Relaxed structures from a DFT study of Sb on Ga's site in free-standing monolayer GaTe

They can include metastable forms and reference structures, such as a clean host or a free molecule. Learned potentials proposed many of the starting structures, and made any amorphous part.

A slab (Ga71SbTe72, charge +2), relaxed in r2SCAN+rVV10:
144
Lattice="24.3866 0 0 -12.1933 21.1194 0 0 0 21" pbc="T T F"
Te 4.094 2.366 7.994
Te 8.143 2.353 8.039
Te 12.193 2.351 8.042
Te 16.243 2.353 8.039
Te 20.292 2.366 7.994
Te 0 2.457 8.013
Te -2.04 5.898 8.022
Te 2.04 5.898 8.022
Te 6.106 5.88 8.039
Te 10.165 5.872 8.041
Te 14.222 5.872 8.041
Te 18.281 5.88 8.039
Te -4.067 9.397 8.042
Te 0 9.398 8.038
Te 4.067 9.397 8.042
Te 8.13 9.389 8.042
Te 12.193 9.386 8.041
Te 16.257 9.389 8.042
Te -6.092 12.904 8.042
Te -2.031 12.91 8.042
Te 2.031 12.91 8.042
Te 6.092 12.904 8.042
Te 10.157 12.896 8.039
Te 14.23 12.896 8.039
Te -8.108 16.409 8.022
Te -4.056 16.425 8.038
Te 0 16.428 8.042
Te 4.056 16.425 8.037
Te 8.108 16.409 8.022
Te 12.193 16.395 7.994
Te -10.069 19.896 8.012
Te -6.068 19.942 8.022
Te -2.024 19.948 8.042
Te 2.025 19.948 8.042
Te 6.069 19.942 8.023
Te 10.069 19.896 8.013
Ga 0 0.003 8.815
Ga 4.141 0.044 9.264
Ga 8.154 0.011 9.301
Ga 12.193 0.01 9.31
Ga 16.233 0.011 9.302
Ga 20.246 0.044 9.264
Ga 6.129 3.542 9.294
Ga 10.174 3.533 9.309
Ga 14.213 3.533 9.309
Ga 18.257 3.541 9.294
Ga 2.107 3.568 9.263
Ga 22.279 3.569 9.263
Ga 8.144 7.049 9.309
Ga 12.193 7.043 9.31
Ga 16.243 7.049 9.309
Ga 0 7.062 9.293
Ga 4.083 7.061 9.302
Ga 20.304 7.06 9.302
Ga 10.163 10.547 9.309
Ga 14.224 10.547 9.309
Ga -2.035 10.569 9.307
Ga 2.035 10.569 9.307
Ga 6.103 10.56 9.31
Ga 18.284 10.56 9.31
Ga 12.194 14.044 9.294
Ga -4.06 14.078 9.307
Ga 0 14.083 9.308
Ga 4.061 14.078 9.307
Ga 8.124 14.058 9.302
Ga 16.263 14.058 9.301
Ga 10.159 17.515 9.262
Ga 14.228 17.516 9.263
Ga -6.08 17.593 9.293
Ga -2.026 17.602 9.307
Ga 2.026 17.602 9.307
Ga 6.08 17.593 9.293
Sb 0 0.003 11.597
Ga 8.156 0.016 11.73
Ga 12.193 0.011 11.738
Ga 16.231 0.015 11.73
Ga 4.171 0.058 11.686
Ga 20.217 0.057 11.687
Ga 6.133 3.544 11.724
Ga 10.174 3.533 11.736
Ga 14.213 3.533 11.736
Ga 18.253 3.544 11.724
Ga 2.132 3.587 11.686
Ga 22.254 3.587 11.685
Ga 8.144 7.049 11.736
Ga 12.193 7.043 11.738
Ga 16.243 7.049 11.736
Ga 0 7.062 11.718
Ga 4.088 7.06 11.73
Ga 20.299 7.06 11.73
Ga 10.163 10.547 11.736
Ga 14.224 10.547 11.736
Ga -2.035 10.568 11.734
Ga 2.035 10.568 11.733
Ga 6.103 10.559 11.737
Ga 18.283 10.56 11.738
Ga 12.194 14.04 11.725
Ga -4.061 14.078 11.733
Ga 0 14.083 11.735
Ga 4.061 14.078 11.733
Ga 8.126 14.054 11.73
Ga 16.26 14.054 11.73
Ga 10.155 17.484 11.685
Ga 14.231 17.484 11.685
Ga -6.079 17.593 11.718
Ga -2.026 17.603 11.733
Ga 2.026 17.603 11.733
Ga 6.079 17.592 11.718
Te 0 2.437 12.943
Te -10.086 19.906 12.943
Te 10.087 19.905 12.943
Te 4.08 2.358 12.996
Te 8.135 2.353 12.998
Te 12.193 2.351 13.005
Te 16.251 2.353 12.998
Te 20.306 2.358 12.996
Te -2.03 5.877 12.993
Te 2.03 5.878 12.992
Te 6.103 5.873 12.998
Te 10.164 5.871 13.006
Te 14.223 5.871 13.006
Te 18.284 5.873 12.998
Te -4.064 9.392 13.001
Te 0 9.388 12.996
Te 4.064 9.392 13.002
Te 8.13 9.389 13.005
Te 12.193 9.387 13.006
Te 16.257 9.389 13.005
Te -6.095 12.91 13.002
Te -2.032 12.91 13.001
Te 2.032 12.91 13.001
Te 6.095 12.909 13.001
Te 10.161 12.902 12.998
Te 14.226 12.902 12.998
Te -8.121 16.428 12.992
Te -4.065 16.43 12.996
Te 0 16.429 13.001
Te 4.065 16.43 12.996
Te 8.121 16.428 12.992
Te 12.193 16.411 12.995
Te -6.09 19.943 12.992
Te -2.031 19.948 13.002
Te 2.031 19.948 13.002
Te 6.091 19.943 12.992

A slab (Ga71SbTe72), relaxed in r2SCAN+rVV10:
144
Lattice="24.3866 0 0 -12.1933 21.1194 0 0 0 21" pbc="T T F"
Te 0.004 2.488 7.549
Te -10.036 19.877 7.555
Te 4.098 2.365 7.651
Te 8.166 2.354 7.708
Te 2.056 5.929 7.689
Te 6.123 5.897 7.71
Te -0.001 9.406 7.748
Te 4.083 9.425 7.745
Te -4.048 16.413 7.748
Te -6.029 19.933 7.687
Te -1.989 19.942 7.739
Te 12.224 2.348 7.766
Te 16.279 2.34 7.806
Te 18.295 5.844 7.802
Te -2.05 5.874 7.75
Te 10.185 5.882 7.752
Te 14.24 5.868 7.787
Te -4.071 9.384 7.782
Te 8.146 9.415 7.774
Te 12.2 9.402 7.792
Te 16.256 9.388 7.799
Te -6.102 12.901 7.783
Te -2.029 12.907 7.77
Te 2.047 12.925 7.784
Te 6.113 12.945 7.797
Te 10.167 12.931 7.816
Te 14.207 12.925 7.809
Te -8.132 16.407 7.759
Te 0.024 16.427 7.782
Te 4.101 16.446 7.841
Te 2.073 19.939 7.788
Te 20.317 2.261 7.912
Te 12.117 16.467 7.923
Te 10.226 19.983 7.887
Te 8.181 16.493 7.972
Te 6.179 19.956 7.966
Ga 0.255 0.149 8.749
Ga 6.124 3.536 8.939
Ga 2.05 3.555 8.871
Ga -8.086 21.116 8.871
Ga 8.167 0.007 8.97
Ga -2.008 3.521 8.99
Ga 10.182 3.529 8.999
Ga 14.244 3.52 9.048
Ga 0.005 7.048 8.978
Ga 12.207 7.048 9.036
Ga 20.319 7.039 9.044
Ga 4.09 7.068 8.974
Ga 8.147 7.055 9.003
Ga -6.096 10.56 9.05
Ga -2.032 10.561 9.027
Ga 2.039 10.567 9.015
Ga 6.109 10.586 9.03
Ga -4.062 14.077 9.027
Ga 0.003 14.08 9.036
Ga 16.257 14.076 9.049
Ga -10.147 17.621 9.002
Ga -6.085 17.598 8.98
Ga -2.022 17.602 9.012
Ga 0.029 21.117 9.022
Ga 16.264 0.009 9.098
Ga 18.289 3.513 9.098
Ga 16.266 7.037 9.055
Ga 10.17 10.578 9.056
Ga 14.226 10.571 9.059
Ga 4.075 14.089 9.072
Ga 8.14 14.082 9.107
Ga 12.187 14.086 9.109
Ga 2.046 17.604 9.068
Ga 6.094 17.598 9.187
Ga 10.174 17.711 9.304
Ga 8.23 21.077 9.295
Ga 4.097 0.023 11.298
Ga 2.062 3.525 11.298
Sb 11.992 20.989 11.342
Ga 8.135 0.01 11.395
Ga 6.121 3.535 11.365
Ga 10.169 3.527 11.425
Ga 22.334 3.518 11.421
Ga 0.002 7.037 11.403
Ga 4.074 7.035 11.399
Ga 8.139 7.045 11.429
Ga 2.029 10.549 11.442
Ga -6.094 17.601 11.405
Ga -2.041 17.601 11.438
Ga 14.221 17.583 11.432
Ga -0.019 21.116 11.447
Ga 14.233 3.52 11.475
Ga 18.286 3.5 11.522
Ga 12.2 7.044 11.462
Ga 16.264 7.037 11.482
Ga 20.316 7.028 11.471
Ga 6.083 10.543 11.456
Ga -6.097 10.557 11.476
Ga -2.036 10.553 11.453
Ga 10.166 10.568 11.483
Ga 14.225 10.568 11.487
Ga 8.09 14.033 11.526
Ga -4.07 14.077 11.454
Ga -0.011 14.072 11.462
Ga 4.052 14.067 11.5
Ga 12.176 14.091 11.533
Ga 16.249 14.075 11.476
Ga 2.016 17.596 11.495
Ga 4.003 21.109 11.516
Ga 6.065 17.582 11.611
Ga 10.062 17.707 11.766
Ga 8.17 20.983 11.757
Te 4.071 2.349 12.581
Te 0.053 2.365 12.631
Te 2.036 5.83 12.627
Te -10.099 19.983 12.638
Te -6.117 19.967 12.629
Te 12.18 2.346 12.704
Te 8.12 2.352 12.657
Te -2.004 5.852 12.693
Te 6.098 5.855 12.66
Te 10.158 5.863 12.698
Te 14.222 5.868 12.731
Te -4.057 9.378 12.725
Te 0.001 9.363 12.693
Te 4.05 9.351 12.696
Te 8.122 9.374 12.711
Te 12.194 9.381 12.736
Te 16.26 9.387 12.737
Te -6.095 12.911 12.728
Te -2.044 12.897 12.717
Te 2.008 12.88 12.724
Te -4.079 16.437 12.692
Te -0.034 16.418 12.721
Te -8.12 16.452 12.697
Te -2.064 19.952 12.691
Te 16.237 2.347 12.771
Te 20.353 2.359 12.763
Te 18.294 5.867 12.752
Te 6.056 12.848 12.763
Te 10.153 12.89 12.781
Te 14.23 12.91 12.76
Te 8.062 16.316 12.84
Te 4.004 16.393 12.797
Te 12.221 16.453 12.773
Te 1.962 19.941 12.757
Te 5.966 19.948 12.833
Te 9.692 19.683 13.451

A slab (Ga71SbTe72), relaxed in r2SCAN+rVV10:
144
Lattice="24.3866 0 0 -12.1933 21.1194 0 0 0 21" pbc="T T F"
Te -10.04 19.875 7.548
Te 10.04 19.875 7.547
Te 12.193 16.39 7.648
Te 12.193 9.364 7.746
Te -6.072 12.875 7.738
Te 6.072 12.875 7.739
Te 10.148 12.874 7.706
Te 14.238 12.874 7.706
Te -8.085 16.377 7.683
Te -4.046 16.421 7.74
Te 4.047 16.421 7.741
Te 8.085 16.377 7.685
Te -6.082 19.962 7.746
Te 6.082 19.962 7.746
Te 8.103 2.358 7.795
Te 12.193 2.352 7.785
Te 16.283 2.358 7.794
Te 6.077 5.855 7.804
Te 10.152 5.859 7.78
Te 14.234 5.859 7.78
Te 18.309 5.856 7.804
Te 0 9.348 7.838
Te -4.038 9.358 7.79
Te 4.038 9.358 7.79
Te 8.113 9.364 7.765
Te 16.274 9.364 7.765
Te -2.022 12.887 7.779
Te 2.023 12.887 7.779
Te 0 16.426 7.761
Te -2.031 19.957 7.771
Te 2.032 19.957 7.771
Te 0 2.277 7.884
Te 3.989 2.398 7.915
Te 20.397 2.398 7.914
Te -1.999 5.792 7.97
Te 1.999 5.791 7.97
Ga 12.193 20.829 8.74
Ga 12.193 14.05 8.938
Ga -10.138 17.568 8.866
Ga 10.138 17.568 8.867
Ga 8.131 0.007 9.035
Ga 12.193 0.004 9.036
Ga 16.256 0.007 9.036
Ga 10.152 3.519 9.044
Ga 14.234 3.519 9.044
Ga 8.118 7.027 9.045
Ga 12.193 7.029 9.027
Ga 16.269 7.028 9.045
Ga -6.079 10.54 9.022
Ga 6.08 10.54 9.023
Ga 10.158 10.541 8.997
Ga 14.229 10.541 8.997
Ga 8.116 14.047 8.97
Ga 16.271 14.047 8.968
Ga -4.061 14.074 9.009
Ga 0 14.081 9.031
Ga 4.061 14.074 9.009
Ga -6.09 17.595 8.972
Ga -2.029 17.603 9.017
Ga 2.03 17.604 9.018
Ga 6.09 17.595 8.973
Ga -8.14 21.101 8.989
Ga 8.139 21.101 8.989
Ga 6.09 3.528 9.095
Ga 18.296 3.528 9.095
Ga 4.069 7.033 9.1
Ga 20.318 7.034 9.099
Ga -2.029 10.55 9.068
Ga 2.029 10.55 9.068
Ga 0 7.047 9.186
Ga -1.942 3.456 9.301
Ga 1.942 3.455 9.302
Sb 0.004 0.249 11.33
Ga 10.169 17.57 11.294
Ga 14.219 17.567 11.292
Ga 4.077 0.019 11.419
Ga 20.311 0.02 11.418
Ga -6.103 10.583 11.448
Ga 6.104 10.583 11.449
Ga 10.162 10.553 11.423
Ga 14.224 10.553 11.423
Ga -4.071 14.092 11.435
Ga 4.071 14.092 11.436
Ga 8.136 14.076 11.395
Ga 12.193 14.054 11.363
Ga 16.251 14.075 11.394
Ga -6.098 17.602 11.397
Ga -2.034 17.61 11.443
Ga 2.035 17.61 11.444
Ga 6.099 17.602 11.398
Ga 8.126 0.014 11.462
Ga 12.194 0.006 11.462
Ga 16.262 0.015 11.462
Ga 6.081 3.536 11.519
Ga 10.154 3.521 11.471
Ga 14.232 3.521 11.471
Ga 18.305 3.537 11.519
Ga 8.125 7.036 11.472
Ga 12.193 7.036 11.453
Ga 16.262 7.037 11.472
Ga -4.087 7.101 11.518
Ga 4.087 7.101 11.518
Ga -2.037 10.581 11.496
Ga 2.037 10.581 11.496
Ga 0 14.098 11.456
Ga 0 7.081 11.609
Ga -1.89 3.554 11.763
Ga 1.889 3.554 11.764
Te -8.158 16.441 12.623
Te 8.16 16.443 12.624
Te 12.194 16.424 12.577
Te -10.167 19.885 12.623
Te 10.171 19.891 12.623
Te 8.13 2.345 12.745
Te 12.193 2.349 12.723
Te 16.257 2.346 12.745
Te 10.166 5.871 12.723
Te 14.221 5.871 12.723
Te 8.136 9.401 12.703
Te 12.193 9.394 12.693
Te 16.25 9.402 12.702
Te -6.118 12.938 12.689
Te -2.042 12.946 12.718
Te 2.042 12.946 12.719
Te 6.118 12.938 12.69
Te 10.17 12.914 12.657
Te 14.217 12.915 12.656
Te -4.082 16.441 12.686
Te 0 16.447 12.708
Te 4.082 16.441 12.686
Te -6.116 19.931 12.687
Te -2.038 19.949 12.715
Te 2.039 19.949 12.715
Te 6.118 19.932 12.687
Te 4.06 2.314 12.761
Te 20.326 2.316 12.761
Te 6.109 5.886 12.771
Te 18.278 5.887 12.771
Te -2.098 5.983 12.834
Te 2.097 5.983 12.835
Te -4.095 9.454 12.757
Te 0 9.461 12.796
Te 4.095 9.454 12.757
Te -0.001 2.885 13.453

A slab (Ga71SbTe72), relaxed in r2SCAN+rVV10:
144
Lattice="24.3866 0 0 -12.1933 21.1194 0 0 0 21" pbc="T T F"
Te 0 2.529 7.946
Te 8.131 2.347 8.011
Te 12.193 2.346 8.016
Te 16.256 2.347 8.011
Te 4.062 2.375 7.991
Te 20.324 2.376 7.99
Te -2.041 5.906 8.002
Te 2.042 5.905 8.002
Te 6.1 5.878 8.005
Te 10.163 5.867 8.014
Te 14.224 5.867 8.014
Te 18.287 5.878 8.006
Te -4.068 9.404 8.004
Te 0 9.401 8.014
Te 4.069 9.404 8.002
Te 8.133 9.391 8.017
Te 12.194 9.389 8.026
Te 16.254 9.391 8.018
Te -6.1 12.91 8.028
Te -2.034 12.916 8.017
Te 2.034 12.916 8.016
Te 6.101 12.91 8.026
Te 10.162 12.908 8.044
Te 14.226 12.908 8.045
Te -8.13 16.418 8.035
Te -4.067 16.43 8.031
Te 0 16.43 8.014
Te 4.067 16.431 8.028
Te 8.13 16.418 8.033
Te -10.114 19.912 7.967
Te -6.083 19.936 8.017
Te -2.029 19.948 8.018
Te 2.029 19.948 8.018
Te 6.084 19.937 8.015
Te 10.115 19.913 7.968
Te 12.194 16.423 8.099
Ga 0.001 0.172 8.96
Ga 4.079 0.029 9.231
Ga 20.308 0.03 9.23
Ga 8.135 0.004 9.277
Ga 12.194 0.003 9.28
Ga 16.253 0.004 9.275
Ga 6.101 3.531 9.264
Ga 10.161 3.521 9.274
Ga 14.225 3.521 9.274
Ga 18.286 3.531 9.264
Ga 2.074 3.585 9.314
Ga 22.313 3.585 9.312
Ga 8.131 7.042 9.272
Ga 12.194 7.037 9.278
Ga 16.256 7.041 9.272
Ga -4.073 7.063 9.271
Ga 0.001 7.056 9.279
Ga 4.074 7.064 9.271
Ga -6.097 10.559 9.277
Ga -2.035 10.567 9.273
Ga 2.036 10.567 9.272
Ga 6.097 10.559 9.275
Ga 10.16 10.554 9.29
Ga 14.227 10.553 9.29
Ga -8.123 14.077 9.3
Ga -4.064 14.081 9.284
Ga 0 14.085 9.276
Ga 4.065 14.081 9.282
Ga 8.124 14.077 9.299
Ga 12.194 14.056 9.32
Ga -10.155 17.588 9.345
Ga -6.102 17.593 9.292
Ga -2.028 17.603 9.278
Ga 2.028 17.603 9.277
Ga 6.103 17.593 9.29
Ga 10.154 17.585 9.343
Sb 12.193 19.811 11.081
Ga 4.098 0.046 11.655
Ga 8.134 0.005 11.703
Ga 12.193 0.004 11.706
Ga 16.253 0.005 11.702
Ga 20.29 0.048 11.654
Ga -1.939 3.496 11.736
Ga 1.94 3.495 11.738
Ga 6.086 3.526 11.691
Ga 10.159 3.518 11.701
Ga 14.228 3.518 11.7
Ga 18.301 3.526 11.69
Ga -4.045 7.04 11.696
Ga 0.001 7.036 11.708
Ga 4.047 7.04 11.696
Ga 8.126 7.034 11.698
Ga 12.194 7.031 11.704
Ga 16.262 7.034 11.698
Ga -6.084 10.538 11.701
Ga 6.084 10.538 11.7
Ga 10.158 10.544 11.716
Ga 14.229 10.544 11.717
Ga -2.031 10.56 11.699
Ga 2.032 10.56 11.698
Ga -8.103 14.039 11.728
Ga 8.104 14.038 11.726
Ga 12.194 14.049 11.744
Ga -4.059 14.075 11.71
Ga 0 14.083 11.702
Ga 4.059 14.076 11.708
Ga -6.084 17.587 11.721
Ga -2.021 17.603 11.703
Ga 2.022 17.603 11.702
Ga 6.084 17.586 11.718
Ga -10.044 17.49 11.787
Ga 10.046 17.49 11.785
Te 0 2.263 12.898
Te 4.052 2.361 12.94
Te 20.335 2.362 12.94
Te 6.09 5.869 12.949
Te 18.298 5.868 12.949
Te -10.101 19.933 12.944
Te 10.1 19.932 12.944
Te 6.11 19.951 12.95
Te 12.194 2.349 12.962
Te 8.121 2.351 12.955
Te 16.266 2.351 12.954
Te -2.035 5.874 12.956
Te 2.037 5.874 12.956
Te 10.158 5.862 12.96
Te 14.229 5.862 12.96
Te -4.057 9.38 12.962
Te 0.001 9.393 12.954
Te 4.057 9.381 12.961
Te 8.121 9.375 12.964
Te 12.193 9.373 12.972
Te 16.266 9.375 12.965
Te -6.072 12.872 12.974
Te -2.026 12.906 12.963
Te 2.028 12.907 12.962
Te 6.073 12.872 12.972
Te 10.149 12.885 12.989
Te 14.237 12.885 12.989
Te -4.044 16.427 12.968
Te 0 16.428 12.968
Te 4.045 16.427 12.966
Te 12.193 16.41 12.986
Te -2.032 19.948 12.966
Te 2.033 19.948 12.965
Te -6.109 19.951 12.952
Te -8.033 16.342 13.054
Te 8.033 16.342 13.051

A slab (Ga71SbTe72, charge +1, net moment 1 μB), relaxed in r2SCAN+rVV10:
144
Lattice="24.3866 0 0 -12.1933 21.1194 0 0 0 21" pbc="T T F"
Te 4.094 2.36 7.828
Te 0.005 2.454 7.801
Te -10.066 19.892 7.804
Te 8.153 2.35 7.869
Te 12.208 2.346 7.895
Te 16.263 2.343 7.914
Te 20.31 2.311 7.948
Te -2.044 5.879 7.885
Te 2.048 5.909 7.851
Te 6.115 5.883 7.868
Te 10.176 5.873 7.889
Te 14.232 5.866 7.906
Te 18.288 5.857 7.912
Te -4.071 9.388 7.903
Te -0.003 9.397 7.885
Te 4.074 9.407 7.883
Te 8.139 9.398 7.899
Te 12.198 9.391 7.911
Te 16.256 9.386 7.914
Te -6.101 12.902 7.908
Te -2.034 12.906 7.898
Te 2.036 12.913 7.902
Te 6.102 12.919 7.909
Te 10.164 12.911 7.925
Te 14.218 12.908 7.924
Te -8.127 16.41 7.9
Te -4.058 16.418 7.892
Te 0.007 16.424 7.903
Te 4.074 16.43 7.929
Te -6.053 19.935 7.857
Te -2.011 19.942 7.884
Te 2.046 19.94 7.905
Te 8.141 16.443 7.982
Te 12.16 16.427 7.961
Te 6.12 19.942 7.975
Te 10.159 19.937 7.958
Ga 0.112 0.066 8.862
Ga 4.12 0.015 9.074
Ga 8.158 0.006 9.132
Ga 6.126 3.535 9.114
Ga 10.178 3.527 9.146
Ga 22.335 3.541 9.133
Ga 2.078 3.561 9.07
Ga 8.146 7.048 9.147
Ga 0.003 7.051 9.131
Ga 4.087 7.061 9.129
Ga -6.086 17.596 9.14
Ga 14.231 17.575 9.147
Ga 12.205 0.001 9.157
Ga 16.248 0.004 9.187
Ga 14.229 3.523 9.169
Ga 18.276 3.522 9.188
Ga 12.2 7.042 9.165
Ga 16.256 7.038 9.173
Ga 20.311 7.047 9.164
Ga -2.035 10.562 9.158
Ga 2.036 10.563 9.151
Ga 6.105 10.567 9.159
Ga 10.167 10.558 9.177
Ga 14.225 10.555 9.18
Ga 18.287 10.557 9.173
Ga -4.064 14.075 9.163
Ga -0.001 14.078 9.163
Ga 4.065 14.077 9.178
Ga 8.129 14.065 9.196
Ga 12.191 14.062 9.202
Ga 16.259 14.065 9.176
Ga -2.027 17.599 9.154
Ga 2.031 17.599 9.176
Ga 6.085 17.591 9.225
Ga 10.161 17.602 9.27
Ga 8.135 21.112 9.26
Ga 4.146 0.042 11.498
Ga 6.132 3.538 11.542
Ga 2.112 3.566 11.493
Ga 8.15 0.01 11.559
Ga 12.183 0.001 11.583
Ga 16.207 0 11.611
Ga 10.174 3.527 11.573
Ga 14.224 3.523 11.596
Ga 18.274 3.517 11.614
Ga 22.304 3.546 11.559
Ga 0.003 7.046 11.556
Ga 4.084 7.049 11.556
Ga 8.143 7.044 11.574
Ga 12.198 7.04 11.592
Ga 16.255 7.037 11.601
Ga 20.308 7.042 11.592
Ga 6.093 10.545 11.586
Ga -2.037 10.557 11.584
Ga 2.031 10.554 11.577
Ga 10.165 10.552 11.604
Ga 14.225 10.553 11.607
Ga 18.287 10.555 11.6
Ga 8.103 14.029 11.62
Ga -4.067 14.074 11.589
Ga -0.008 14.074 11.589
Ga 4.053 14.065 11.605
Ga 12.186 14.06 11.629
Ga 16.255 14.062 11.603
Ga 14.225 17.541 11.574
Ga -6.088 17.596 11.566
Ga -2.036 17.599 11.58
Ga 2.015 17.595 11.603
Ga 6.065 17.579 11.65
Sb 12.075 21.05 11.569
Ga 10.095 17.56 11.706
Ga 8.075 21.072 11.696
Te 12.189 2.345 12.846
Te 0.05 2.44 12.809
Te 4.085 2.357 12.793
Te 8.133 2.351 12.823
Te -2.02 5.866 12.837
Te 2.041 5.864 12.809
Te 6.103 5.865 12.822
Te 10.162 5.864 12.844
Te -0.001 9.375 12.836
Te 4.058 9.372 12.84
Te -8.12 16.434 12.848
Te -4.072 16.429 12.842
Te -10.055 19.942 12.819
Te -2.043 19.946 12.841
Te -6.092 19.954 12.815
Te 16.246 2.345 12.874
Te 20.331 2.347 12.873
Te 14.224 5.865 12.86
Te 18.29 5.865 12.866
Te -4.061 9.382 12.855
Te 8.126 9.378 12.85
Te 12.194 9.379 12.865
Te 16.26 9.382 12.864
Te -6.095 12.905 12.861
Te -2.038 12.9 12.851
Te 2.017 12.89 12.852
Te 6.07 12.87 12.873
Te 10.154 12.891 12.884
Te 14.229 12.899 12.878
Te -0.019 16.419 12.853
Te 4.029 16.405 12.883
Te 8.074 16.352 12.912
Te 12.2 16.426 12.888
Te 1.994 19.94 12.869
Te 6.014 19.936 12.905
Te 9.844 19.758 13.199

A slab (Ga71SbTe72, charge +2), relaxed in HSE06:
144
Lattice="24.5458 0 0 -12.2729 21.2573 0 0 0 21" pbc="T T F"
Te 4.121 2.379 7.989
Te 8.196 2.365 8.034
Te 12.273 2.363 8.037
Te 16.35 2.365 8.033
Te 20.424 2.379 7.988
Te 0 2.466 8.01
Te -2.053 5.931 8.016
Te 2.053 5.931 8.018
Te 6.146 5.915 8.034
Te 10.231 5.907 8.036
Te 14.315 5.907 8.036
Te 18.4 5.915 8.034
Te 8.183 9.447 8.037
Te 12.273 9.444 8.036
Te 16.363 9.447 8.037
Te -4.094 9.454 8.038
Te 0 9.456 8.034
Te 4.094 9.454 8.037
Te -6.133 12.985 8.038
Te -2.045 12.991 8.038
Te 2.044 12.991 8.037
Te 6.132 12.985 8.037
Te 10.223 12.977 8.034
Te 14.323 12.977 8.034
Te -8.164 16.515 8.019
Te -4.085 16.53 8.034
Te 0 16.532 8.037
Te 4.084 16.529 8.033
Te 8.162 16.513 8.017
Te 12.273 16.497 7.988
Te -10.138 20.024 8.008
Te 10.138 20.025 8.009
Te -6.11 20.07 8.018
Te -2.039 20.076 8.037
Te 2.038 20.075 8.037
Te 6.11 20.07 8.017
Ga 0.001 0 8.803
Ga 20.378 0.043 9.25
Ga 2.122 3.588 9.25
Ga 22.424 3.588 9.249
Ga 10.226 17.627 9.248
Ga 4.166 0.042 9.25
Ga 8.206 0.008 9.289
Ga 12.273 0.007 9.298
Ga 16.34 0.008 9.289
Ga 6.17 3.562 9.282
Ga 10.24 3.553 9.296
Ga 14.306 3.553 9.296
Ga 18.375 3.562 9.282
Ga 0 7.104 9.281
Ga 4.11 7.103 9.29
Ga 8.197 7.092 9.296
Ga 12.273 7.086 9.297
Ga 16.349 7.092 9.296
Ga 20.436 7.102 9.289
Ga -2.048 10.634 9.295
Ga 2.048 10.634 9.295
Ga 6.142 10.625 9.298
Ga 10.229 10.612 9.296
Ga 14.316 10.613 9.296
Ga 18.403 10.625 9.298
Ga 8.177 14.146 9.29
Ga 12.273 14.131 9.283
Ga 16.369 14.147 9.29
Ga -4.088 14.167 9.295
Ga 0 14.172 9.296
Ga 4.087 14.167 9.295
Ga 14.318 17.627 9.251
Ga -6.122 17.706 9.281
Ga -2.04 17.714 9.295
Ga 2.039 17.714 9.294
Ga 6.121 17.705 9.281
Sb 0.001 -0.001 11.615
Ga 8.208 0.013 11.744
Ga 16.339 0.012 11.744
Ga 4.199 0.06 11.699
Ga 20.349 0.059 11.698
Ga 2.15 3.606 11.698
Ga 6.175 3.565 11.738
Ga 10.24 3.553 11.75
Ga 14.306 3.553 11.75
Ga 18.371 3.565 11.738
Ga 22.397 3.605 11.697
Ga 0 7.103 11.732
Ga 4.115 7.102 11.745
Ga 8.197 7.092 11.75
Ga 16.349 7.092 11.75
Ga 20.432 7.101 11.745
Ga -2.048 10.633 11.748
Ga 2.048 10.633 11.747
Ga 8.18 14.144 11.745
Ga 12.273 14.127 11.74
Ga 16.365 14.144 11.745
Ga -4.089 14.167 11.748
Ga 0 14.172 11.749
Ga 4.089 14.167 11.747
Ga 10.225 17.593 11.696
Ga 14.32 17.594 11.7
Ga -6.121 17.706 11.732
Ga -2.04 17.715 11.747
Ga 2.04 17.715 11.747
Ga 6.121 17.706 11.732
Ga 12.273 0.007 11.751
Ga 12.273 7.086 11.751
Ga 6.143 10.625 11.752
Ga 10.23 10.612 11.75
Ga 14.316 10.612 11.75
Ga 18.403 10.625 11.752
Te 0 2.431 12.945
Te -10.167 20.043 12.947
Te 10.167 20.041 12.945
Te 4.108 2.372 13.005
Te 8.188 2.365 13.005
Te 12.273 2.363 13.012
Te 16.358 2.365 13.005
Te 20.439 2.371 13.004
Te -2.041 5.908 12.999
Te 2.042 5.908 12.999
Te 6.143 5.908 13.005
Te 10.23 5.906 13.012
Te 14.316 5.906 13.012
Te 18.404 5.908 13.005
Te -4.09 9.448 13.008
Te 0 9.444 13.002
Te 4.091 9.449 13.008
Te 8.183 9.447 13.012
Te 12.273 9.445 13.012
Te 16.363 9.447 13.012
Te -6.136 12.991 13.008
Te -2.046 12.991 13.007
Te 2.045 12.991 13.007
Te 6.136 12.991 13.008
Te 10.227 12.983 13.006
Te 14.319 12.983 13.006
Te -8.178 16.535 12.999
Te -4.094 16.535 13.002
Te 0 16.534 13.007
Te 4.094 16.535 13.002
Te 8.178 16.536 12.998
Te 12.272 16.515 13.004
Te -6.134 20.071 13
Te -2.045 20.075 13.008
Te 2.046 20.075 13.008
Te 6.136 20.072 12.999
